Relaxed structures from a DFT study of a Si dangling bond (backed by two O and one Si) near the interface of SiO2 on Si(111)

They can include metastable forms and reference structures, such as a clean host or a free molecule. Learned potentials proposed many of the starting structures, and made any amorphous part.

A reaction's end (H8NO85Si182, net moment 1 μB), relaxed in HSE06:
276
Lattice="11.5491 0 0 0 13.3358 0 -0.2515 0.7446 30.4363" pbc="T T T"
Si 9.547 3.616 0.546
Si 7.603 0.208 0.646
Si 11.441 0.284 0.703
Si 1.962 3.453 0.738
Si 0.032 6.9 0.745
Si 3.754 6.932 0.744
Si 1.852 10.278 0.736
Si 5.604 10.329 0.703
Si 9.588 10.256 0.687
Si 3.779 0.394 0.782
Si 5.678 3.602 0.829
Si 7.62 6.854 0.87
Si 7.65 2.466 1.397
Si 11.463 2.51 1.44
Si 7.59 9.169 1.366
Si 1.85 12.523 1.443
Si 1.898 5.716 1.492
Si 9.614 5.797 1.486
Si 11.493 9.136 1.502
Si 3.749 9.151 1.531
Si 5.67 12.523 1.504
Si 9.536 12.475 1.47
Si 5.659 5.818 1.59
Si 3.823 2.502 1.755
Si 7.648 2.476 3.785
Si 11.473 2.498 3.816
Si 9.588 5.801 3.84
Si 11.477 9.143 3.849
Si 7.617 9.161 3.762
Si 1.848 12.502 3.813
Si 9.545 12.484 3.825
Si 1.874 5.775 3.853
Si 5.683 5.824 3.918
Si 3.774 9.153 3.873
Si 5.689 12.501 3.857
Si 3.791 2.49 4.043
Si 9.556 1.372 4.608
Si 7.641 4.699 4.599
Si 1.85 8.016 4.616
Si 9.534 8.04 4.596
Si 5.711 8.061 4.637
Si 3.76 11.387 4.632
Si 7.619 11.368 4.602
Si 11.474 11.378 4.606
Si 1.823 1.367 4.659
Si 5.744 1.37 4.67
Si 3.777 4.721 4.73
Si 11.49 4.696 4.651
Si 1.833 1.365 7.014
Si 5.729 1.367 7.012
Si 9.554 1.374 6.968
Si 7.641 4.71 6.958
Si 11.487 4.705 6.996
Si 1.855 8.03 6.967
Si 9.545 8.042 6.966
Si 5.713 8.057 6.99
Si 3.769 11.384 6.989
Si 7.63 11.368 6.962
Si 11.472 11.378 6.963
Si 3.781 4.716 7.054
Si 1.837 10.254 7.744
Si 7.643 0.246 7.768
Si 3.779 0.269 7.783
Si 11.456 0.251 7.785
Si 1.848 3.591 7.792
Si 5.726 3.599 7.763
Si 9.552 3.597 7.751
Si 3.783 6.946 7.778
Si 7.626 6.929 7.771
Si 11.476 6.935 7.757
Si 5.701 10.279 7.767
Si 9.552 10.264 7.759
Si 7.635 0.248 10.116
Si 3.78 0.271 10.147
Si 11.453 0.252 10.14
Si 1.853 3.597 10.136
Si 5.734 3.601 10.106
Si 9.554 3.605 10.098
Si -0.059 6.937 10.114
Si 3.785 6.937 10.121
Si 7.628 6.936 10.136
Si 1.833 10.249 10.095
Si 5.704 10.279 10.121
Si 9.557 10.271 10.124
Si -0.089 2.488 10.886
Si 3.803 2.519 10.889
Si 7.649 2.469 10.883
Si 1.865 5.821 10.911
Si 5.695 5.811 10.91
Si 9.568 5.829 10.884
Si -0.085 9.146 10.932
Si 3.768 9.163 10.872
Si 7.63 9.171 10.904
Si 1.839 12.464 10.875
Si 5.71 12.492 10.93
Si 9.528 12.482 10.955
Si -0.083 2.492 13.227
Si 3.819 2.547 13.234
Si 7.664 2.467 13.229
Si 9.589 5.833 13.23
Si 3.764 9.162 13.21
Si 1.83 12.448 13.218
Si 1.881 5.822 13.272
Si 5.691 5.801 13.269
Si -0.097 9.137 13.305
Si 7.635 9.178 13.26
Si 5.71 12.498 13.294
Si 9.503 12.493 13.326
Si 1.885 1.375 13.828
Si 7.667 4.699 13.929
Si 5.695 8.051 13.939
Si 5.719 1.413 14.025
Si -0.046 4.707 14.03
Si 1.867 8.043 14.044
Si 3.769 11.368 14.01
Si 9.571 1.393 14.113
Si 9.508 8.023 14.099
Si 11.428 11.373 14.051
Si 3.77 4.733 14.182
Si 7.59 11.361 14.179
Si 1.924 1.346 16.108
Si 7.7 4.67 16.241
Si 5.697 8.053 16.255
Si 5.716 1.435 16.37
Si -0.002 4.715 16.381
Si 1.886 8.058 16.396
Si 3.741 11.361 16.351
Si 11.365 11.364 16.404
Si 9.6 1.42 16.505
Si 9.473 7.965 16.48
Si 3.772 4.744 16.627
Si 7.547 11.345 16.599
Si 0.059 13.62 17.042
Si 3.798 13.598 17.015
Si 7.465 6.807 17.132
Si -0.045 6.949 17.125
Si 1.767 10.299 17.076
Si 1.828 3.435 17.162
Si 5.806 3.67 17.164
Si 9.624 3.695 17.231
Si 7.604 13.655 17.174
Si 3.853 7.069 17.296
Si 5.555 10.171 17.257
Si 9.483 10.167 17.297
H 3.738 13.63 18.494
O 0.524 13.753 18.625
O 1.586 2.915 18.731
O 6.976 6.499 18.697
O 1.661 10.351 18.707
O 7.419 0.53 18.799
O 6.136 3.931 18.769
O 9.754 3.949 18.864
O 4.141 7.469 18.901
O 5.238 9.877 18.87
O 9.539 9.928 18.94
Si 1.204 1.561 19.544
Si 0.128 6.906 19.467
Si 6.601 5.222 19.648
Si 4.541 8.762 19.843
O 10.226 6.338 20.023
O 0.573 8.361 20.094
Si 1.615 9.619 20.134
O 7.998 11.67 20.06
H 3.147 4.375 20.204
Si 9.544 4.859 20.197
H 2.895 5.984 20.192
Si 8.028 13.274 20.156
O 2.504 0.955 20.285
O 9.531 13.804 20.345
Si 8.912 10.376 20.363
O 7.957 4.913 20.463
O 3.134 9.212 20.501
O 0.132 1.887 20.699
H 1.722 4.974 20.698
N 2.72 5.135 20.713
O 5.374 5.484 20.666
O 5.532 8.533 21.121
O 7.991 9.256 21.062
O 1.134 10.715 21.206
Si 10.625 0.91 21.437
O 10.073 10.72 21.407
O 7.199 13.752 21.419
O 4.745 1.262 21.524
O 10.207 4.211 21.498
Si 3.152 1.317 21.714
Si -0.116 11.306 22.022
O 11.358 12.917 21.979
O 2.704 2.805 22.137
Si 6.712 9.177 22.052
Si 5.178 5.564 22.276
Si 6.029 0.851 22.397
O 10.006 1.83 22.621
O 1.409 6.878 22.619
O 6.305 10.641 22.612
O 6.648 6.092 22.698
Si 10.454 3.383 22.852
O 4.026 6.552 22.871
O 2.654 13.656 22.891
O 5.103 4.127 23.019
H 0.709 7.381 23.037
O 0.443 3.431 23.237
O 6.577 2.041 23.317
O 7.096 8.415 23.446
O 5.618 12.994 23.373
Si 2.011 3.349 23.495
O 0.026 10.809 23.538
Si 2.586 6.335 23.6
Si 6.051 11.555 23.914
O 2.5 4.778 23.983
Si 7.025 6.904 24.02
Si 5.98 3.306 24.095
O 9.703 4.059 24.093
Si 2.268 0.669 24.436
O 2.345 2.264 24.648
O 8.425 6.346 24.643
O 0.748 13.576 24.703
O 7.224 4.07 24.758
O 4.822 11.042 24.819
O 7.349 11.703 24.882
H 9.855 13.076 24.902
Si 8.64 4.774 25.044
O 2.36 7.067 25.044
Si 0.727 10.551 24.959
O 2.303 10.866 24.96
O 5.816 6.645 25.084
O 5.019 2.878 25.321
O 0.606 8.985 25.281
O 3.3 13.231 25.405
Si 3.547 11.644 25.605
Si 11.108 13.028 25.652
O 0.001 11.506 26.038
Si 1.476 7.896 26.101
Si 7.544 11.953 26.471
O 9.085 4.634 26.594
Si 5.745 6.258 26.655
O 7.524 13.521 26.845
Si 5.083 3.244 26.894
O 8.947 11.287 26.925
O 5.803 4.689 27.02
O 0.342 7.116 26.978
O 10.969 13.92 26.979
O 7.054 6.995 27.199
O 2.479 8.559 27.188
O 3.762 11.415 27.194
O 4.378 6.775 27.306
O 6.367 11.242 27.283
O 3.633 3.307 27.579
O 5.902 2.101 27.672
O 8.464 2.41 27.797
O 10.92 3.126 27.776
O 10.637 9.359 27.806
Si 7.29 1.343 27.946
O 1.565 1.774 27.93
Si 9.413 3.696 27.874
Si -0.031 1.645 28.046
Si 3.765 8.064 28.033
O 4.896 9.207 28.038
Si 5.02 10.811 28.017
O 9.48 7.037 28.124
Si 10.915 7.776 28.093
Si 9.318 10.255 28.107
Si 7.983 7.612 28.321
O 8.079 9.221 28.263
Si 2.693 2.635 28.693
O 9.232 4.412 29.323
O 7.292 0.75 29.445
O 11.092 1.09 29.5
O 3.375 7.686 29.542
O 9.48 11.08 29.481
O 5.073 11.33 29.534
O 3.513 1.581 29.622
O 1.998 3.817 29.581
O 0.021 7.615 29.552
O 7.292 7.222 29.707
H 1.614 10.979 29.682
H 5.266 4.367 29.785

A reaction's end (H8NO85Si182, net moment 1 μB), relaxed in HSE06:
276
Lattice="11.5491 0 0 0 13.3358 0 -0.2515 0.7446 30.4363" pbc="T T T"
Si 9.559 3.627 0.562
Si 7.613 0.212 0.673
Si 11.442 0.28 0.701
Si 1.966 3.449 0.74
Si 0.035 6.902 0.741
Si 3.765 6.935 0.745
Si 1.853 10.273 0.734
Si 5.604 10.336 0.703
Si 9.586 10.254 0.692
Si 3.782 0.389 0.784
Si 5.683 3.595 0.828
Si 7.625 6.857 0.855
Si 7.66 2.47 1.405
Si 11.468 2.505 1.444
Si 7.587 9.168 1.364
Si 1.852 12.517 1.441
Si 1.903 5.715 1.48
Si 9.616 5.805 1.49
Si 11.494 9.134 1.502
Si 3.752 9.151 1.53
Si 5.674 12.524 1.515
Si 9.544 12.469 1.483
Si 5.668 5.814 1.581
Si 3.826 2.497 1.755
Si 7.651 2.465 3.789
Si 11.474 2.482 3.818
Si 1.875 5.761 3.843
Si 9.588 5.793 3.841
Si 7.615 9.149 3.76
Si 11.478 9.13 3.848
Si 1.847 12.486 3.812
Si 9.548 12.468 3.835
Si 5.687 5.809 3.91
Si 3.774 9.137 3.869
Si 5.69 12.488 3.864
Si 3.793 2.475 4.043
Si 9.557 1.357 4.61
Si 7.643 4.687 4.599
Si 11.491 4.683 4.643
Si 1.849 7.999 4.612
Si 5.711 8.044 4.633
Si 9.533 8.03 4.595
Si 3.759 11.366 4.628
Si 7.619 11.352 4.606
Si 11.476 11.36 4.612
Si 1.825 1.35 4.657
Si 5.746 1.357 4.672
Si 3.779 4.707 4.723
Si 1.832 1.337 7.009
Si 5.728 1.344 7.013
Si 9.553 1.35 6.969
Si 3.78 4.693 7.047
Si 7.64 4.689 6.955
Si 11.484 4.682 6.988
Si 1.852 8.002 6.963
Si 5.711 8.031 6.985
Si 9.541 8.022 6.963
Si 3.767 11.347 6.98
Si 7.629 11.342 6.966
Si 11.47 11.35 6.968
Si 9.55 3.574 7.746
Si 1.835 10.223 7.745
Si 3.778 0.229 7.76
Si 7.642 0.221 7.767
Si 11.454 0.224 7.783
Si 1.845 3.566 7.779
Si 5.726 3.577 7.761
Si 3.781 6.921 7.774
Si 7.625 6.907 7.767
Si 11.47 6.91 7.75
Si 5.7 10.249 7.768
Si 9.549 10.238 7.768
Si 1.849 3.559 10.119
Si 5.729 3.569 10.102
Si 9.549 3.574 10.093
Si -0.068 6.904 10.106
Si 3.78 6.904 10.117
Si 7.623 6.904 10.13
Si 1.825 10.206 10.097
Si 5.704 10.238 10.123
Si 9.549 10.234 10.135
Si 3.776 13.544 10.114
Si 7.632 13.551 10.115
Si 11.449 13.551 10.137
Si 3.797 2.449 10.828
Si 7.644 2.438 10.879
Si 11.455 2.454 10.874
Si 1.856 5.786 10.893
Si 5.692 5.783 10.911
Si 9.559 5.797 10.881
Si 3.764 9.126 10.873
Si 7.624 9.129 10.921
Si 11.456 9.106 10.941
Si 1.833 12.421 10.867
Si 5.708 12.452 10.921
Si 9.524 12.447 10.957
Si 7.661 2.43 13.225
Si -0.09 2.455 13.213
Si 3.818 2.47 13.155
Si 1.866 5.787 13.247
Si 9.576 5.801 13.228
Si 3.757 9.129 13.211
Si 1.823 12.405 13.21
Si 5.689 5.779 13.27
Si -0.103 9.091 13.319
Si 7.622 9.128 13.287
Si 5.711 12.457 13.286
Si 9.501 12.454 13.328
Si 1.877 1.333 13.802
Si 7.657 4.663 13.929
Si 5.712 1.372 14.003
Si -0.059 4.672 14.008
Si 1.87 8 14.047
Si 5.67 8.025 13.989
Si 3.769 11.335 14.005
Si 9.569 1.357 14.108
Si 3.762 4.64 14.051
Si 9.501 7.981 14.13
Si 11.423 11.332 14.058
Si 7.589 11.32 14.182
Si 1.871 1.23 16.08
Si 7.684 4.64 16.244
Si 5.724 1.347 16.346
Si 5.673 8.074 16.319
Si 3.736 11.33 16.346
Si 3.758 4.236 16.353
Si -0.019 4.698 16.352
Si 1.854 8.031 16.394
Si 11.336 11.304 16.416
Si 9.599 1.395 16.499
Si 9.459 7.897 16.522
Si 7.57 11.306 16.603
Si 0.025 13.545 17.049
Si 3.779 13.562 17.006
Si 1.738 3.313 17.079
Si 5.835 3.553 17.141
Si 7.416 6.772 17.148
Si 1.759 10.267 17.054
Si 9.618 3.674 17.224
Si -0.047 6.912 17.171
Si 7.622 13.605 17.15
Si 9.479 10.104 17.323
Si 5.566 10.214 17.316
H 3.764 5.769 17.506
Si 3.822 7.289 17.497
H 3.715 13.593 18.485
O 0.531 13.734 18.622
O 1.517 2.93 18.693
O 6.071 3.897 18.746
O 6.869 6.476 18.697
O 1.705 10.291 18.684
O 7.416 0.518 18.77
O 9.749 3.933 18.858
O 9.553 9.932 18.978
O 5.275 10.046 18.957
O 4.112 7.722 19.057
Si 1.174 1.573 19.525
Si 0.217 6.849 19.489
Si 6.54 5.179 19.633
H 1.462 4.803 19.669
N 1.503 5.799 19.814
O 10.288 6.303 20.013
Si 4.541 8.989 19.975
O 0.675 8.307 20.109
Si 1.615 9.64 20.145
O 7.956 11.662 20.053
Si 8.003 13.268 20.137
Si 9.532 4.865 20.179
O 2.513 1.063 20.268
O 9.511 13.782 20.342
O 7.931 4.924 20.413
Si 8.89 10.388 20.38
H 2.178 6.057 20.514
O 3.146 9.453 20.645
O 0.098 1.89 20.681
O 5.314 5.394 20.684
O 7.995 9.246 21.082
O 1.014 10.759 21.121
O 5.513 8.663 21.237
Si 10.592 0.92 21.431
O 7.164 13.781 21.38
O 4.75 1.396 21.533
O 10.136 4.209 21.507
O 9.99 10.778 21.475
Si 3.154 1.463 21.687
Si -0.165 11.34 22.024
O 11.335 12.95 22.008
O 2.71 2.97 22.102
Si 6.752 9.242 22.117
Si 5.2 5.556 22.29
Si 6.027 0.914 22.378
O 9.959 1.836 22.611
O 6.638 6.166 22.676
O 1.417 6.981 22.657
O 6.416 10.726 22.654
Si 10.416 3.383 22.847
O 3.936 6.476 22.754
O 2.643 13.792 22.853
H 0.66 7.416 23.049
O 5.122 4.165 23.105
O 0.413 3.401 23.214
O 6.621 2.078 23.308
O 5.597 13.057 23.35
Si 1.977 3.404 23.487
O 7.119 8.46 23.505
O 0.055 10.824 23.525
Si 2.563 6.392 23.635
Si 6.081 11.648 23.927
O 2.401 4.843 24.01
Si 7.032 6.934 24.028
Si 6.013 3.304 24.138
O 9.71 4.069 24.111
Si 2.279 0.738 24.414
O 2.363 2.333 24.633
O 8.426 6.357 24.641
O 0.766 13.636 24.7
O 7.242 4.082 24.804
O 4.853 11.102 24.814
Si 0.754 10.59 24.948
O 2.33 10.906 24.948
O 7.365 11.824 24.901
H 9.877 13.103 24.874
Si 8.658 4.793 25.066
O 5.803 6.648 25.064
O 2.421 7.133 25.073
O 0.633 9.025 25.285
O 5.062 2.834 25.355
O 3.317 13.282 25.363
Si 3.568 11.7 25.589
Si 11.123 13.069 25.635
O 0.026 11.55 26.021
Si 1.5 7.95 26.119
Si 7.564 12.021 26.494
O 9.116 4.667 26.611
Si 5.734 6.278 26.645
Si 5.086 3.249 26.918
O 8.962 11.332 26.93
O 7.55 13.584 26.875
O 5.771 4.713 27.016
O 0.362 7.152 26.972
O 10.957 13.953 26.964
O 7.054 7.005 27.176
O 2.485 8.617 27.215
O 3.782 11.477 27.18
O 4.379 6.824 27.291
O 6.384 11.302 27.296
O 3.625 3.299 27.576
O 5.913 2.142 27.737
O 8.47 2.463 27.84
O 10.937 3.145 27.795
O 10.643 9.387 27.798
O 1.564 1.764 27.933
Si 9.438 3.734 27.897
Si 7.306 1.386 27.989
Si 3.783 8.111 28.037
O 4.911 9.256 28.019
Si 5.03 10.862 28.012
Si -0.033 1.653 28.051
O 9.486 7.064 28.09
Si 10.92 7.802 28.083
Si 9.321 10.278 28.099
O 8.079 9.242 28.22
Si 7.987 7.633 28.294
Si 2.692 2.626 28.697
O 9.264 4.459 29.339
O 7.315 0.761 29.472
O 11.085 1.085 29.497
O 0.013 7.628 29.545
O 3.408 7.713 29.541
O 9.471 11.082 29.484
O 5.066 11.357 29.537
O 3.515 1.572 29.622
O 1.999 3.808 29.583
O 7.305 7.245 29.686
H 1.614 10.97 29.679
H 5.274 4.353 29.784
